Relaxed structures from a DFT study of interstitial Cr at the coherent twin boundary on (111) in Si (Fd-3m)

They can include metastable forms and reference structures, such as a clean host or a free molecule. Learned potentials proposed many of the starting structures, and made any amorphous part.

A guest at one site (CrSi288, charge +1, net moment 5 μB), relaxed in r2SCAN:
289
Lattice="11.5496 -6.6682 0 0 13.3363 0 0 0 37.7546" pbc="T T T"
Si 9.623 -3.337 2.331
Si 3.85 -0.023 2.318
Si 7.701 -0.004 2.33
Si 11.548 -0.003 2.331
Si 1.908 3.34 2.318
Si 5.791 3.34 2.318
Si 9.626 3.331 2.331
Si 3.85 6.667 2.33
Si 7.7 6.666 2.331
Si 11.547 6.664 2.33
Si 1.924 9.997 2.331
Si 5.775 9.998 2.331
Si 3.85 2.219 3.033
Si 11.547 -4.451 3.117
Si 5.778 -1.116 3.117
Si 9.626 -1.115 3.117
Si 7.703 2.217 3.117
Si 1.926 5.557 3.117
Si 5.774 5.557 3.117
Si 9.624 5.553 3.117
Si 0 8.887 3.118
Si 3.85 8.889 3.117
Si 7.7 8.888 3.118
Si 1.921 12.22 3.117
Si 3.849 2.219 5.366
Si 11.542 -4.441 5.475
Si 5.771 -1.124 5.475
Si 9.622 -1.113 5.473
Si 7.706 2.227 5.475
Si 1.914 5.556 5.475
Si 5.784 5.556 5.475
Si 9.626 5.555 5.473
Si -0.001 8.888 5.474
Si 3.849 8.885 5.473
Si 7.699 8.888 5.474
Si 1.927 12.212 5.475
Si 7.702 -2.227 6.264
Si 11.545 -2.223 6.264
Si 1.908 1.099 6.254
Si 5.791 1.099 6.254
Si 9.626 1.106 6.264
Si 7.704 4.445 6.264
Si 11.547 4.442 6.264
Si 3.849 4.461 6.254
Si 1.925 7.779 6.264
Si 5.774 7.779 6.264
Si 9.622 7.774 6.264
Si 3.849 11.105 6.264
Cr 3.849 2.218 7.837
Si 7.706 -2.244 8.618
Si 11.543 -2.223 8.616
Si 9.643 1.11 8.618
Si 7.705 4.445 8.616
Si 11.542 4.424 8.618
Si 1.912 7.791 8.618
Si 5.786 7.791 8.618
Si 9.605 7.778 8.618
Si 3.849 11.103 8.616
Si 1.832 1.054 8.659
Si 5.867 1.054 8.66
Si 3.849 4.549 8.659
Si 5.777 -3.33 9.423
Si 9.629 -3.344 9.423
Si 3.85 -0.021 9.428
Si 7.768 -0.044 9.448
Si 1.909 3.339 9.428
Si 5.789 3.339 9.428
Si 9.619 3.324 9.423
Si 11.48 6.625 9.448
Si 0.008 6.663 9.423
Si 3.849 6.745 9.448
Si 7.691 6.663 9.423
Si 1.921 10.006 9.423
Si 5.775 -3.335 11.798
Si 9.625 -3.339 11.798
Si 3.849 -0.001 11.802
Si 7.707 -0.007 11.818
Si 1.926 3.33 11.801
Si 5.772 3.33 11.801
Si 9.623 3.329 11.798
Si 0.002 6.665 11.798
Si 3.849 6.674 11.819
Si 7.697 6.665 11.798
Si 11.541 6.661 11.818
Si 1.923 10.001 11.798
Si 7.701 -2.232 12.593
Si 11.548 -2.225 12.585
Si 1.923 1.108 12.587
Si 5.775 1.108 12.587
Si 9.63 1.11 12.593
Si 3.849 4.444 12.587
Si 7.7 4.443 12.585
Si 11.547 4.436 12.593
Si 1.919 7.782 12.593
Si 5.779 7.782 12.593
Si 9.617 7.778 12.593
Si 3.849 11.11 12.585
Si 7.7 -2.228 14.947
Si 1.924 1.108 14.943
Si 5.775 1.108 14.943
Si 9.626 1.108 14.947
Si 0.001 4.442 14.941
Si 3.85 4.443 14.944
Si 7.698 4.442 14.941
Si 1.924 7.778 14.947
Si 5.776 7.778 14.947
Si 9.622 7.777 14.947
Si -0.001 11.109 14.947
Si 3.85 11.112 14.941
Si 5.775 -1.115 15.726
Si 9.626 -1.115 15.727
Si -0.001 2.22 15.726
Si 3.849 2.22 15.725
Si 7.7 2.22 15.726
Si 1.924 5.554 15.726
Si 5.775 5.554 15.726
Si 9.623 5.553 15.727
Si 0 8.888 15.732
Si 3.849 8.889 15.727
Si 7.699 8.888 15.733
Si 1.924 12.221 15.726
Si 5.775 -1.115 18.083
Si 9.626 -1.115 18.083
Si 0 2.219 18.083
Si 3.85 2.219 18.082
Si 7.7 2.219 18.083
Si 1.925 5.553 18.083
Si 5.775 5.553 18.083
Si 9.624 5.553 18.083
Si 0 8.888 18.087
Si 3.85 8.888 18.083
Si 7.7 8.888 18.087
Si 1.925 12.222 18.083
Si 9.625 -3.338 18.868
Si 3.85 -0.003 18.866
Si 7.7 -0.004 18.866
Si 1.925 3.331 18.866
Si 5.774 3.33 18.866
Si 9.624 3.331 18.868
Si 0 6.664 18.868
Si 3.85 6.665 18.866
Si 7.699 6.664 18.868
Si 1.925 9.999 18.868
Si 5.774 9.999 18.868
Si 0 13.333 18.866
Si 9.625 -3.338 21.224
Si 3.85 -0.003 21.223
Si 7.7 -0.004 21.223
Si 1.925 3.33 21.223
Si 5.775 3.33 21.223
Si 9.624 3.331 21.224
Si 0 6.664 21.224
Si 3.85 6.665 21.223
Si 7.7 6.664 21.224
Si 1.925 9.999 21.224
Si 5.775 9.999 21.224
Si 0 13.333 21.223
Si 7.7 -2.226 22.007
Si 1.925 1.108 22.006
Si 5.775 1.108 22.006
Si 9.625 1.107 22.007
Si 0.001 4.441 22.007
Si 3.85 4.442 22.006
Si 7.699 4.441 22.007
Si 1.925 7.776 22.007
Si 5.775 7.776 22.007
Si 9.625 7.776 22.007
Si 0 11.11 22.007
Si 3.85 11.11 22.007
Si 7.7 -2.226 24.363
Si 1.925 1.108 24.363
Si 5.775 1.108 24.363
Si 9.625 1.108 24.363
Si 0.001 4.442 24.364
Si 3.85 4.442 24.363
Si 7.7 4.442 24.364
Si 1.926 7.776 24.363
Si 5.775 7.776 24.363
Si 9.625 7.776 24.363
Si 0 11.11 24.363
Si 3.85 11.11 24.364
Si 5.775 -1.115 25.146
Si 9.625 -1.115 25.146
Si 0 2.219 25.146
Si 3.85 2.219 25.146
Si 7.7 2.219 25.146
Si 1.925 5.553 25.146
Si 5.775 5.553 25.146
Si 9.625 5.553 25.146
Si 0 8.887 25.146
Si 3.85 8.887 25.146
Si 7.7 8.887 25.146
Si 1.925 12.221 25.146
Si 5.776 -1.115 27.501
Si 9.625 -1.115 27.501
Si 0.001 2.219 27.501
Si 3.851 2.219 27.5
Si 7.7 2.219 27.501
Si 1.926 5.553 27.5
Si 5.776 5.553 27.501
Si 9.625 5.553 27.501
Si 0.001 8.887 27.5
Si 3.851 8.887 27.5
Si 7.701 8.887 27.5
Si 1.926 12.221 27.501
Si 9.625 -3.338 28.287
Si 3.85 -0.004 28.287
Si 7.7 -0.004 28.287
Si 1.926 3.33 28.287
Si 5.775 3.33 28.287
Si 9.625 3.33 28.287
Si 0.001 6.664 28.287
Si 3.85 6.664 28.287
Si 7.7 6.665 28.287
Si 1.925 9.998 28.287
Si 5.775 9.998 28.287
Si 0.001 13.333 28.287
Si 9.625 -3.338 30.662
Si 3.85 -0.004 30.662
Si 7.7 -0.004 30.662
Si 1.925 3.33 30.663
Si 5.775 3.33 30.663
Si 9.625 3.33 30.662
Si 0 6.665 30.662
Si 3.85 6.664 30.662
Si 7.7 6.665 30.662
Si 1.925 9.998 30.662
Si 5.775 9.998 30.662
Si 0.001 13.333 30.662
Si 5.776 -1.115 31.448
Si 9.625 -1.115 31.448
Si 0 2.219 31.448
Si 3.851 2.219 31.449
Si 7.701 2.219 31.448
Si 1.926 5.553 31.448
Si 5.776 5.553 31.448
Si 9.626 5.553 31.448
Si 0.001 8.887 31.449
Si 3.851 8.887 31.448
Si 7.7 8.887 31.449
Si 1.925 12.221 31.448
Si 5.775 -1.116 33.803
Si 9.624 -1.115 33.802
Si 0 2.219 33.803
Si 3.85 2.219 33.804
Si 7.701 2.219 33.803
Si 1.925 5.553 33.803
Si 5.775 5.553 33.803
Si 9.626 5.554 33.802
Si 0 8.887 33.804
Si 3.85 8.886 33.802
Si 7.7 8.887 33.804
Si 1.925 12.22 33.803
Si 7.7 -2.227 34.587
Si 1.925 1.107 34.585
Si 5.776 1.107 34.585
Si 9.625 1.108 34.587
Si -0.001 4.442 34.584
Si 3.85 4.442 34.585
Si 7.701 4.442 34.584
Si 1.925 7.776 34.587
Si 5.775 7.776 34.587
Si 9.625 7.776 34.587
Si 0 11.11 34.587
Si 3.85 11.108 34.584
Si 7.7 -2.227 36.944
Si 11.546 -2.224 36.939
Si 1.923 1.107 36.941
Si 5.777 1.107 36.941
Si 9.625 1.108 36.944
Si 3.85 4.444 36.942
Si 7.704 4.444 36.939
Si 1.925 7.776 36.944
Si 5.775 7.776 36.944
Si 9.624 7.776 36.944
Si 0 11.11 36.944
Si 3.85 11.105 36.939
Si 9.625 -3.338 37.728
Si 3.85 -0.008 37.717
Si 7.701 -0.004 37.728
Si 1.922 3.333 37.717
Si 5.778 3.333 37.717
Si 9.625 3.33 37.728
Si 0 6.665 37.728
Si 3.85 6.666 37.728
Si 7.7 6.665 37.728
Si 1.925 9.999 37.728
Si 5.775 9.999 37.728
Si -0.001 13.332 37.728

A guest at one site (CrSi288, charge +1, net moment 5 μB), relaxed in r2SCAN:
289
Lattice="11.5496 -6.6682 0 0 13.3363 0 0 0 37.7546" pbc="T T T"
Si 0 0 2.226
Si 5.773 -3.333 2.336
Si 9.615 -3.332 2.338
Si 3.857 0.008 2.338
Si 7.7 0 2.337
Si 1.935 3.337 2.338
Si 5.777 3.335 2.336
Si 9.628 3.325 2.338
Si 0 6.666 2.336
Si 3.85 6.668 2.337
Si 7.693 6.676 2.338
Si 1.922 9.993 2.338
Si 7.696 -4.443 3.127
Si 1.941 -1.12 3.117
Si 5.777 -1.113 3.127
Si 9.626 -1.109 3.127
Si 0 2.241 3.117
Si 3.854 2.225 3.127
Si 7.697 2.222 3.127
Si 9.609 5.548 3.117
Si 1.925 5.56 3.127
Si 5.773 5.555 3.127
Si 0 8.886 3.127
Si 3.853 8.891 3.127
Cr 0 0 4.694
Si 7.695 -4.443 5.481
Si 2.016 -1.164 5.526
Si 5.794 -1.109 5.483
Si 9.613 -1.096 5.483
Si 3.854 2.225 5.481
Si 7.692 2.205 5.483
Si 0 2.328 5.526
Si 9.534 5.504 5.526
Si 1.937 5.572 5.483
Si 5.756 5.559 5.483
Si 0 8.886 5.481
Si 3.857 8.873 5.483
Si 9.611 -5.549 6.291
Si 3.919 -2.262 6.309
Si 7.708 -2.224 6.284
Si 1.939 1.12 6.291
Si 5.769 1.105 6.284
Si 9.622 1.12 6.284
Si 3.842 4.444 6.284
Si 7.631 4.406 6.308
Si 0 4.526 6.309
Si 1.927 7.788 6.284
Si 5.781 7.774 6.284
Si 0 11.098 6.291
Si 9.627 -5.558 8.644
Si 7.7 -2.221 8.638
Si 1.922 1.11 8.644
Si 5.775 1.111 8.638
Si 9.623 1.111 8.638
Si 3.849 4.447 8.638
Si 1.926 7.779 8.638
Si 5.774 7.779 8.638
Si 0 11.117 8.644
Si 3.855 -2.226 8.658
Si 7.694 4.442 8.658
Si 0 4.452 8.658
Si 5.782 -3.338 9.435
Si 9.622 -3.332 9.428
Si 0 0 9.432
Si 3.852 0.002 9.428
Si 7.7 0 9.428
Si 1.927 3.336 9.428
Si 5.767 3.33 9.435
Si 9.625 3.331 9.428
Si 0 6.677 9.435
Si 3.85 6.668 9.428
Si 7.697 6.67 9.428
Si 1.925 10 9.428
Si 5.777 -3.335 11.809
Si 9.625 -3.334 11.805
Si 0 0 11.807
Si 3.85 0 11.805
Si 7.7 0 11.804
Si 1.925 3.334 11.805
Si 5.773 3.333 11.808
Si 9.625 3.334 11.805
Si 0 6.671 11.809
Si 3.85 6.668 11.804
Si 7.7 6.668 11.805
Si 1.925 10.002 11.805
Si 9.624 -5.556 12.592
Si 3.85 -2.223 12.591
Si 7.7 -2.222 12.593
Si 1.925 1.112 12.592
Si 5.775 1.11 12.593
Si 9.623 1.112 12.593
Si 0 4.446 12.591
Si 3.849 4.446 12.593
Si 7.699 4.445 12.591
Si 1.926 7.78 12.593
Si 5.774 7.778 12.593
Si 0 11.113 12.592
Si 9.625 -5.556 14.947
Si 3.85 -2.222 14.946
Si 7.7 -2.222 14.947
Si 1.925 1.112 14.947
Si 5.775 1.111 14.947
Si 9.624 1.112 14.947
Si 0 4.446 14.946
Si 3.849 4.446 14.947
Si 7.7 4.446 14.946
Si 1.926 7.78 14.947
Si 5.775 7.779 14.947
Si 0 11.114 14.947
Si 7.7 -4.445 15.729
Si 1.925 -1.111 15.729
Si 5.775 -1.112 15.73
Si 9.625 -1.111 15.73
Si 0 2.223 15.729
Si 3.85 2.223 15.729
Si 7.699 2.223 15.73
Si 1.924 5.557 15.73
Si 5.775 5.557 15.73
Si 9.624 5.557 15.729
Si 0 8.891 15.729
Si 3.85 8.891 15.73
Si 7.7 -4.445 18.086
Si 1.925 -1.111 18.086
Si 5.775 -1.111 18.086
Si 9.625 -1.111 18.086
Si 0 2.223 18.086
Si 3.85 2.223 18.086
Si 7.7 2.223 18.086
Si 1.925 5.557 18.086
Si 5.775 5.557 18.086
Si 9.625 5.557 18.086
Si 0 8.891 18.086
Si 3.85 8.891 18.086
Si 5.775 -3.334 18.869
Si 9.625 -3.334 18.869
Si 0 0 18.869
Si 3.85 0 18.869
Si 7.7 0 18.869
Si 1.925 3.334 18.869
Si 5.775 3.334 18.869
Si 9.625 3.334 18.869
Si 0 6.669 18.869
Si 3.85 6.668 18.869
Si 7.7 6.668 18.869
Si 1.925 10.003 18.869
Si 5.775 -3.334 21.226
Si 9.625 -3.334 21.226
Si 0 0 21.226
Si 3.85 0 21.226
Si 7.7 0 21.226
Si 1.925 3.334 21.226
Si 5.775 3.334 21.226
Si 9.625 3.335 21.226
Si 0 6.669 21.226
Si 3.85 6.669 21.226
Si 7.7 6.669 21.226
Si 1.925 10.003 21.226
Si 9.625 -5.556 22.009
Si 3.85 -2.222 22.009
Si 7.7 -2.222 22.009
Si 1.925 1.112 22.009
Si 5.775 1.112 22.009
Si 9.625 1.112 22.009
Si 0 4.446 22.009
Si 3.85 4.446 22.009
Si 7.7 4.446 22.009
Si 1.925 7.78 22.009
Si 5.775 7.78 22.009
Si 0 11.114 22.009
Si 9.625 -5.556 24.366
Si 3.85 -2.222 24.366
Si 7.7 -2.222 24.365
Si 1.925 1.112 24.366
Si 5.775 1.112 24.365
Si 9.625 1.112 24.365
Si 0 4.446 24.366
Si 3.85 4.446 24.365
Si 7.7 4.446 24.366
Si 1.925 7.78 24.365
Si 5.775 7.78 24.365
Si 0 11.114 24.366
Si 7.7 -4.445 25.148
Si 1.925 -1.111 25.148
Si 5.775 -1.111 25.148
Si 9.624 -1.111 25.148
Si 0 2.223 25.148
Si 3.85 2.223 25.148
Si 7.7 2.223 25.148
Si 1.925 5.557 25.148
Si 5.775 5.557 25.148
Si 9.625 5.557 25.148
Si 0 8.891 25.148
Si 3.85 8.891 25.148
Si 7.7 -4.445 27.503
Si 1.925 -1.111 27.503
Si 5.775 -1.111 27.502
Si 9.625 -1.111 27.502
Si 0 2.223 27.503
Si 3.85 2.223 27.503
Si 7.7 2.223 27.502
Si 1.926 5.557 27.502
Si 5.775 5.558 27.502
Si 9.625 5.557 27.503
Si 0 8.891 27.503
Si 3.85 8.891 27.502
Si 5.774 -3.333 28.288
Si 9.625 -3.333 28.289
Si 0 0 28.289
Si 3.85 0 28.289
Si 7.7 0 28.29
Si 1.925 3.335 28.289
Si 5.775 3.335 28.288
Si 9.625 3.334 28.289
Si 0 6.668 28.288
Si 3.85 6.669 28.289
Si 7.7 6.669 28.289
Si 1.925 10.003 28.289
Si 5.774 -3.333 30.664
Si 9.624 -3.333 30.664
Si 0 0 30.665
Si 3.851 0.001 30.664
Si 7.7 0 30.665
Si 1.926 3.335 30.664
Si 5.776 3.335 30.664
Si 9.625 3.334 30.664
Si 0 6.667 30.664
Si 3.85 6.669 30.665
Si 7.699 6.669 30.664
Si 1.925 10.002 30.664
Si 7.699 -4.444 31.449
Si 1.926 -1.111 31.45
Si 0 2.224 31.45
Si 3.852 2.224 31.449
Si 9.624 5.557 31.45
Si 0 8.89 31.449
Si 5.775 -1.111 31.452
Si 9.625 -1.111 31.452
Si 7.7 2.223 31.452
Si 1.925 5.558 31.452
Si 5.775 5.557 31.452
Si 3.85 8.891 31.452
Si 7.696 -4.443 33.802
Si 1.927 -1.112 33.804
Si 5.775 -1.111 33.807
Si 9.624 -1.111 33.807
Si 0 2.225 33.804
Si 3.854 2.225 33.802
Si 7.7 2.223 33.807
Si 1.925 5.557 33.807
Si 5.774 5.557 33.807
Si 9.623 5.556 33.804
Si 0 8.886 33.802
Si 3.85 8.891 33.807
Si 9.621 -5.554 34.579
Si 3.851 -2.223 34.59
Si 7.7 -2.222 34.591
Si 1.929 1.114 34.579
Si 5.775 1.111 34.591
Si 9.624 1.112 34.591
Si 0 4.447 34.59
Si 3.85 4.446 34.591
Si 7.699 4.445 34.59
Si 1.926 7.78 34.591
Si 5.775 7.78 34.591
Si 0 11.11 34.579
Si 9.607 -5.547 36.934
Si 3.852 -2.224 36.947
Si 7.699 -2.222 36.948
Si 1.942 1.122 36.934
Si 5.776 1.112 36.948
Si 9.624 1.11 36.948
Si 0 4.448 36.947
Si 3.851 4.447 36.948
Si 7.698 4.445 36.947
Si 1.925 7.778 36.948
Si 5.774 7.78 36.948
Si 0 11.094 36.934
Si 0 0 37.647
Si 5.776 -3.334 37.734
Si 9.626 -3.33 37.734
Si 3.853 -0.002 37.734
Si 7.7 0 37.734
Si 1.924 3.338 37.734
Si 5.774 3.334 37.734
Si 9.621 3.333 37.734
Si 0 6.67 37.734
Si 3.85 6.669 37.734
Si 7.697 6.666 37.734
Si 1.929 10.001 37.734

A guest at one site (CrSi288, charge +1, net moment 5 μB), relaxed in r2SCAN:
289
Lattice="11.5496 -6.6682 0 0 13.3363 0 0 0 37.7546" pbc="T T T"
Si 5.775 -3.334 2.352
Si 9.625 -3.334 2.351
Si 0 0 2.351
Si 3.85 0 2.351
Si 7.699 0 2.352
Si 1.925 3.334 2.351
Si 5.775 3.334 2.351
Si 9.625 3.334 2.352
Si 0 6.667 2.352
Si 3.85 6.667 2.352
Si 7.7 6.668 2.352
Si 1.925 10.002 2.351
Si 7.7 -4.445 3.135
Si 1.925 -1.112 3.135
Si 5.775 -1.111 3.136
Si 9.625 -1.112 3.135
Si 0 2.223 3.135
Si 3.85 2.223 3.135
Si 7.7 2.223 3.135
Si 1.925 5.556 3.136
Si 5.775 5.556 3.135
Si 9.625 5.557 3.136
Si 0.001 8.891 3.135
Si 3.85 8.891 3.135
Si 7.7 -4.446 5.491
Si 1.925 -1.112 5.491
Si 5.775 -1.112 5.492
Si 9.625 -1.112 5.491
Si 0 2.222 5.491
Si 3.85 2.222 5.491
Si 7.7 2.223 5.491
Si 1.925 5.556 5.492
Si 5.775 5.556 5.491
Si 9.625 5.557 5.492
Si 0 8.891 5.491
Si 3.85 8.891 5.491
Si 9.625 -5.557 6.274
Si 3.85 -2.223 6.274
Si 7.7 -2.223 6.274
Si 1.925 1.111 6.274
Si 5.775 1.111 6.274
Si 9.625 1.111 6.274
Si 0 4.445 6.274
Si 3.85 4.445 6.274
Si 7.7 4.445 6.274
Si 1.925 7.779 6.274
Si 5.775 7.779 6.274
Si 0 11.113 6.274
Si 9.625 -5.557 8.629
Si 3.85 -2.223 8.629
Si 7.7 -2.223 8.629
Si 1.925 1.111 8.629
Si 5.775 1.111 8.629
Si 9.624 1.111 8.628
Si 0 4.445 8.629
Si 3.85 4.445 8.629
Si 7.7 4.445 8.629
Si 1.925 7.779 8.629
Si 5.775 7.779 8.628
Si 0 11.113 8.629
Si 5.775 -3.334 9.415
Si 9.625 -3.334 9.415
Si 0 0 9.415
Si 3.85 0 9.415
Si 7.7 0 9.415
Si 1.925 3.334 9.415
Si 5.775 3.334 9.415
Si 9.625 3.334 9.415
Si 0 6.668 9.415
Si 3.85 6.668 9.415
Si 7.7 6.668 9.415
Si 1.925 10.002 9.415
Si 5.775 -3.334 11.79
Si 9.625 -3.334 11.79
Si 0 0 11.791
Si 3.85 0 11.791
Si 7.7 0 11.79
Si 1.925 3.334 11.791
Si 5.775 3.334 11.79
Si 9.625 3.334 11.79
Si 0 6.668 11.79
Si 3.85 6.668 11.79
Si 7.7 6.668 11.79
Si 1.925 10.002 11.79
Si 9.624 -5.557 12.577
Si 3.85 -2.223 12.577
Si 7.7 -2.223 12.576
Si 1.925 1.111 12.577
Si 5.775 1.111 12.577
Si 9.625 1.111 12.577
Si 0 4.445 12.577
Si 3.85 4.445 12.577
Si 7.699 4.445 12.576
Si 1.925 7.78 12.576
Si 5.775 7.779 12.577
Si 0 11.113 12.577
Si 9.624 -5.557 14.931
Si 3.851 -2.223 14.931
Si 7.701 -2.224 14.93
Si 1.925 1.111 14.932
Si 5.776 1.111 14.931
Si 9.625 1.111 14.932
Si 0 4.446 14.931
Si 3.85 4.446 14.931
Si 7.699 4.445 14.93
Si 1.925 7.781 14.93
Si 5.775 7.779 14.932
Si 0 11.113 14.931
Si 7.7 -4.446 15.715
Si 1.925 -1.112 15.713
Si 5.776 -1.112 15.712
Si 9.625 -1.111 15.715
Si 0 2.223 15.713
Si 3.85 2.223 15.713
Si 7.7 2.222 15.715
Si 1.925 5.558 15.712
Si 5.775 5.557 15.715
Si 9.623 5.556 15.712
Si 0 8.891 15.715
Si 3.85 8.891 15.715
Si 7.7 -4.446 18.072
Si 11.548 -4.445 18.07
Si 5.779 -1.114 18.067
Si 9.625 -1.111 18.072
Si 3.852 2.224 18.07
Si 7.7 2.222 18.072
Si 1.925 5.561 18.067
Si 5.775 5.557 18.072
Si 9.621 5.554 18.067
Si 0 8.891 18.072
Si 3.851 8.891 18.072
Si 1.925 12.223 18.07
Si 3.854 -0.002 18.845
Si 1.925 3.338 18.845
Si 11.546 6.666 18.845
Si 5.775 -3.335 18.856
Si 9.624 -3.334 18.856
Si 7.7 0 18.856
Si 5.776 3.334 18.856
Si 9.625 3.333 18.856
Si 0 6.668 18.856
Si 3.851 6.668 18.856
Si 7.7 6.668 18.856
Si 1.925 10.001 18.856
Si 5.776 -3.335 21.214
Si 9.623 -3.333 21.213
Si 3.867 -0.01 21.201
Si 7.702 -0.001 21.214
Si 5.777 3.335 21.213
Si 9.624 3.333 21.214
Si 1.925 3.353 21.201
Si 0 6.669 21.214
Si 3.851 6.669 21.214
Si 7.699 6.668 21.214
Si 11.533 6.658 21.201
Si 1.925 10 21.213
Si 1.925 1.111 21.915
Si 9.622 -5.555 22
Si 7.699 -2.223 22
Si 11.546 -2.222 22
Si 5.778 1.114 22
Si 9.625 1.111 22.001
Si 3.854 4.446 22
Si 7.701 4.446 22
Si 1.925 7.778 22
Si 5.775 7.779 22.001
Si 0.001 11.109 22
Si 3.849 11.109 22
Si 1.926 1.111 24.249
Si 3.86 -2.226 24.358
Si 7.702 -2.224 24.356
Si 5.783 1.104 24.358
Si 9.625 1.111 24.357
Si 7.698 4.444 24.356
Si 11.54 4.443 24.358
Si 0.004 4.455 24.358
Si 3.848 4.455 24.358
Si 1.926 7.781 24.356
Si 5.775 7.779 24.357
Si 9.618 7.772 24.358
Si 7.698 -4.444 25.147
Si 11.534 -4.436 25.137
Si 5.78 -1.114 25.147
Si 9.622 -1.111 25.147
Si 3.867 2.232 25.137
Si 7.702 2.224 25.147
Si 1.925 5.561 25.147
Si 5.778 5.557 25.147
Si 9.621 5.554 25.147
Si 0.001 8.888 25.147
Si 3.85 8.888 25.147
Si 1.925 12.206 25.137
Cr 1.926 1.111 26.721
Si 11.458 -4.392 27.543
Si 5.782 -1.115 27.499
Si 9.618 -1.094 27.501
Si 7.72 2.22 27.501
Si 11.539 2.207 27.501
Si 3.944 2.276 27.543
Si 1.926 5.563 27.499
Si 5.783 5.574 27.501
Si 9.62 5.553 27.499
Si 3.862 8.876 27.501
Si 7.681 8.888 27.501
Si 1.926 12.117 27.543
Si 9.556 -3.295 28.331
Si 3.866 -0.009 28.311
Si 7.696 0.006 28.306
Si 11.547 -0.008 28.306
Si 9.633 3.335 28.306
Si 1.926 3.351 28.311
Si 5.845 3.374 28.331
Si 3.854 6.66 28.306
Si 7.705 6.674 28.306
Si 11.535 6.659 28.311
Si 1.925 9.922 28.331
Si 5.767 10.003 28.306
Si 5.773 -3.335 30.68
Si 9.618 -3.33 30.702
Si 0.003 0.001 30.684
Si 3.849 0.001 30.684
Si 7.699 0.001 30.68
Si 1.926 3.332 30.684
Si 5.783 3.338 30.701
Si 9.628 3.334 30.68
Si 0 6.666 30.68
Si 3.852 6.666 30.68
Si 7.702 6.67 30.68
Si 1.926 9.993 30.702
Si 1.926 -1.113 31.47
Si 5.776 -1.112 31.468
Si 9.624 -1.105 31.476
Si 0 2.223 31.47
Si 3.852 2.223 31.47
Si 7.707 2.221 31.476
Si 11.546 2.218 31.476
Si 1.926 5.557 31.468
Si 5.778 5.563 31.476
Si 9.625 5.556 31.468
Si 3.856 8.886 31.476
Si 7.694 8.889 31.476
Si 1.925 -1.113 33.826
Si 5.774 -1.111 33.824
Si 9.624 -1.11 33.83
Si 0 2.223 33.826
Si 3.851 2.223 33.826
Si 7.702 2.222 33.83
Si 1.925 5.555 33.824
Si 5.776 5.558 33.83
Si 9.626 5.557 33.824
Si -0.001 8.889 33.83
Si 3.852 8.889 33.83
Si 7.698 8.89 33.83
Si 9.625 -5.557 34.609
Si 3.851 -2.223 34.609
Si 7.699 -2.222 34.61
Si 1.926 1.111 34.608
Si 5.776 1.111 34.609
Si 9.625 1.111 34.616
Si 0.001 4.446 34.609
Si 3.851 4.446 34.609
Si 7.702 4.446 34.61
Si 1.926 7.777 34.61
Si 5.775 7.779 34.616
Si 0 11.113 34.609
Si 9.625 -5.557 36.966
Si 3.85 -2.223 36.966
Si 7.699 -2.223 36.966
Si 1.925 1.111 36.965
Si 5.775 1.111 36.966
Si 9.625 1.111 36.97
Si 0 4.445 36.966
Si 3.85 4.445 36.966
Si 7.701 4.445 36.966
Si 1.925 7.778 36.966
Si 5.775 7.779 36.97
Si 0 11.113 36.966
Si 9.625 -3.334 37.749
Si 0.001 0 37.749
Si 3.85 0 37.749
Si 1.925 3.334 37.749
Si 5.776 3.334 37.749
Si 1.925 10.002 37.749
Si 5.775 -3.334 37.751
Si 7.7 0 37.751
Si 9.625 3.334 37.751
Si 0.001 6.667 37.751
Si 3.85 6.667 37.751
Si 7.701 6.668 37.751
